Relaxed surfaces of BaOHI (P63mc)

Miller indices refer to the conventional cell with roughly a = 4.5 Å, c = 11.7 Å. A slab's termination, or an adsorbate's site, needn't be the most stable one. Unless it was free, the lattice is the bulk crystal's, which may come from another functional.

A (10-10) slab (6 Ba, 6 H, 6 I and 6 O atoms), relaxed in r2SCAN+rVV10:
24
Lattice="4.4962 0 0 0 11.8474 0 0 0 27.4814" pbc="T T F"
H 0 1.708 7.913
O 0 0.79 8.209
Ba 2.248 0.092 9.043
I 2.248 3.741 9.1
I 0 9.275 10.181
Ba 0 5.798 10.734
O 2.248 0.587 11.684
H 2.248 1.556 11.695
O 2.248 6.408 12.019
H 2.248 7.378 12.045
Ba 0 11.706 12.852
I 0 3.398 13.241
I 2.248 9.321 14.241
Ba 2.248 5.782 14.629
H 0 1.454 15.437
O 0 0.485 15.462
O 0 6.511 15.797
H 0 7.48 15.786
Ba 2.248 11.722 16.747
I 2.248 3.351 17.301
Ba 0 6.016 18.439
I 0 9.665 18.381
O 2.248 6.714 19.273
H 2.248 7.631 19.569

A (11-20) slab (10 Ba, 10 H, 10 I and 10 O atoms), relaxed in r2SCAN+rVV10:
40
Lattice="7.7876 0 0 0 11.8474 0 0 0 24.7924" pbc="T T F"
I 2.601 3.709 7.357
I 5.186 9.632 7.357
Ba 2.77 0.254 8.02
Ba 5.017 6.177 8.02
H 0.253 1.688 8.39
H 7.535 7.612 8.39
O 0.459 0.759 8.547
O 7.329 6.682 8.547
I 6.266 3.413 9.943
I 1.522 9.337 9.943
Ba 1.223 5.682 10.12
Ba 6.565 11.605 10.12
O 3.985 0.551 10.251
O 3.802 6.474 10.251
H 4.081 1.505 10.392
H 3.707 7.429 10.392
O 7.781 0.401 12.396
H 0.027 1.369 12.396
I 2.519 3.286 12.396
Ba 5.194 5.712 12.396
O 0.007 6.325 12.396
H 7.761 7.293 12.396
I 5.269 9.21 12.396
Ba 2.593 11.636 12.396
H 4.081 1.505 14.401
H 3.707 7.429 14.401
O 3.985 0.551 14.541
O 3.802 6.474 14.541
Ba 1.223 5.682 14.672
Ba 6.565 11.605 14.672
I 6.266 3.413 14.85
I 1.522 9.337 14.85
O 0.459 0.759 16.246
O 7.329 6.682 16.246
H 0.253 1.688 16.403
H 7.535 7.612 16.403
Ba 2.77 0.254 16.773
Ba 5.017 6.177 16.773
I 2.601 3.709 17.436
I 5.186 9.632 17.436

A (21-30) slab (14 Ba, 14 H, 14 I and 14 O atoms), relaxed in r2SCAN+rVV10:
56
Lattice="11.8474 0 0 0 11.8958 0 0 0 26.102" pbc="T T F"
I 3.783 9.272 7.96
H 1.691 11.782 8.14
I 9.576 6.802 8.361
Ba 0.266 9.241 8.432
O 0.768 11.607 8.365
Ba 6.148 6.941 9.067
I 3.637 1.76 9.556
H 1.646 4.136 9.684
Ba 0.021 1.654 9.84
H 7.595 4.524 9.838
O 0.706 4.055 9.882
O 6.669 4.767 9.96
I 9.304 10.945 10.007
Ba 5.74 11.083 10.439
O 0.574 8.482 10.853
H 1.527 8.409 11.013
O 6.486 8.617 11.021
H 7.446 8.694 11.136
Ba 11.639 5.899 11.243
I 3.429 6.097 11.215
I 9.291 3.228 11.753
Ba 5.75 3.396 11.869
O 0.511 0.815 12.29
H 1.477 0.808 12.359
O 6.4 0.768 12.354
H 7.366 0.824 12.404
Ba 11.636 10.228 12.708
I 3.336 10.225 12.808
I 9.26 7.618 13.294
Ba 5.713 7.616 13.394
H 1.442 5.124 13.698
H 7.401 5.14 13.743
O 0.476 5.179 13.748
O 6.435 5.133 13.812
Ba 11.674 2.552 14.233
I 3.367 2.72 14.349
Ba 5.716 0.049 14.859
I 9.352 11.747 14.887
H 1.522 9.15 14.966
O 0.563 9.227 15.081
H 7.451 9.435 15.089
O 6.497 9.362 15.249
Ba 11.663 6.761 15.663
O 0.746 1.181 16.142
I 3.381 6.899 16.095
O 6.63 1.893 16.22
H 1.671 1.424 16.265
Ba 5.945 4.294 16.262
H 7.57 1.812 16.418
I 9.56 4.188 16.546
Ba 0.224 10.902 17.035
O 6.692 6.236 17.737
Ba 6.19 8.603 17.67
I 3.653 11.042 17.741
H 7.614 6.062 17.962
I 9.707 8.572 18.142

A (20-21) slab (12 Ba, 12 H, 12 I and 12 O atoms), relaxed in r2SCAN+rVV10 with the first 24 atoms held:
48
Lattice="4.4962 0 0 2.2481 24.0126 0 0 0 30.3657" pbc="T T F"
O 2.248 5.813 12.703
H 2.248 6.77 12.86
Ba 2.248 23.149 12.921
Ba 4.496 17.094 13.241
I 4.496 2.605 13.491
O 2.248 11.658 13.663
H 2.248 12.615 13.821
I 4.496 20.561 13.811
O 2.248 17.504 14.624
Ba 4.496 10.827 14.842
H 2.248 18.46 14.781
Ba 2.248 4.772 15.162
I 4.496 14.295 15.412
O 2.248 23.349 15.585
H 4.496 0.293 15.742
I 2.248 8.239 15.732
O 4.496 5.182 16.545
H 4.496 6.138 16.702
Ba 4.496 22.518 16.763
Ba 2.248 16.462 17.084
I 2.248 1.973 17.333
O 4.496 11.027 17.506
H 4.496 11.983 17.663
I 2.248 19.93 17.653
I 2.248 3.557 9.418
Ba 4.496 23.701 9.563
H 4.496 13.255 9.937
I 2.248 21.005 10.056
O 4.496 0.597 10.186
O 4.496 12.321 10.178
H 4.496 1.547 10.35
Ba 2.248 11.568 10.976
Ba 4.496 5.323 11.342
I 2.248 15.113 11.545
I 4.496 8.821 11.833
O 2.248 0.02 12.203
H 2.248 0.986 12.213
O 4.496 16.985 18.329
H 4.496 17.955 18.34
Ba 2.248 10.124 18.609
Ba 4.496 4.297 19.031
I 2.248 13.6 19.576
I 4.496 7.891 19.975
O 2.248 4.755 20.054
H 2.248 5.566 20.575
H 2.248 18.174 20.584
Ba 4.496 16.126 20.72
O 2.248 17.264 20.902
